Relaxed crystal structures

LiFeAsO4 (Pnma), relaxed in r2SCAN+U:
{"group": "Pnma", "cell": {"a": 10.591, "b": 6.081, "c": 4.871}, "sites": [["Li", "4a", 0, 0, 0], ["Fe", "4c", 0.2223, 0.25, 0.4834], ["As", "4c", 0.407, 0.25, 0.9326], ["O", "4c", 0.0522, 0.25, 0.7125], ["O", "4c", 0.407, 0.25, 0.2766], ["O", "8d", 0.169, 0.5335, 0.2821]]}

LiFeO2 (I41/amd), relaxed in r2SCAN+U:
{"group": "I4_1/amd", "origin": 1, "cell": {"a": 4.05, "c": 8.732}, "sites": [["Fe", "4a", 0, 0, 0], ["Li", "4b", 0, 0, 0.5], ["O", "8e", 0, 0, 0.2317]]}

LiFeO2 (P41212), relaxed in r2SCAN+U:
{"group": "P4_12_12", "cell": {"a": 5.375, "c": 6.379}, "sites": [["Fe", "4a", 0.1718, 0.1718, 0], ["Li", "4a", 0.8165, 0.8165, 0], ["O", "8b", 0.3234, 0.3034, 0.7607]]}

LiFeO2 (I-42d), relaxed in r2SCAN+U:
{"group": "I-42d", "cell": {"a": 4.463, "c": 8.839}, "sites": [["Fe", "4a", 0, 0, 0], ["Li", "4b", 0, 0, 0.5], ["O", "8d", 0.2303, 0.25, 0.125]]}

LiFeO2 (I-42d), relaxed in HSE06:
{"group": "I-42d", "cell": {"a": 4.469, "c": 8.814}, "sites": [["Fe", "4a", 0, 0, 0], ["Li", "4b", 0, 0, 0.5], ["O", "8d", 0.227, 0.25, 0.125]]}

Fe2O3 (R-3c), relaxed in HSE06:
{"group": "R-3c", "cell": {"a": 5.028, "c": 13.748}, "sites": [["Fe", "12c", 0, 0, 0.3554], ["O", "18e", 0.3061, 0, 0.25]]}

LiFeO2 (I41/amd), relaxed in HSE06:
{"group": "I4_1/amd", "origin": 1, "cell": {"a": 4.03, "c": 8.776}, "sites": [["Fe", "4a", 0, 0, 0], ["Li", "4b", 0, 0, 0.5], ["O", "8e", 0, 0, 0.2299]]}

LiFeO2 (P-4m2), relaxed in r2SCAN+U:
{"group": "P-4m2", "cell": {"a": 3.14, "c": 4.412}, "sites": [["Fe", "1a", 0, 0, 0], ["Li", "1c", 0.5, 0.5, 0.5], ["O", "2g", 0, 0.5, 0.235]]}
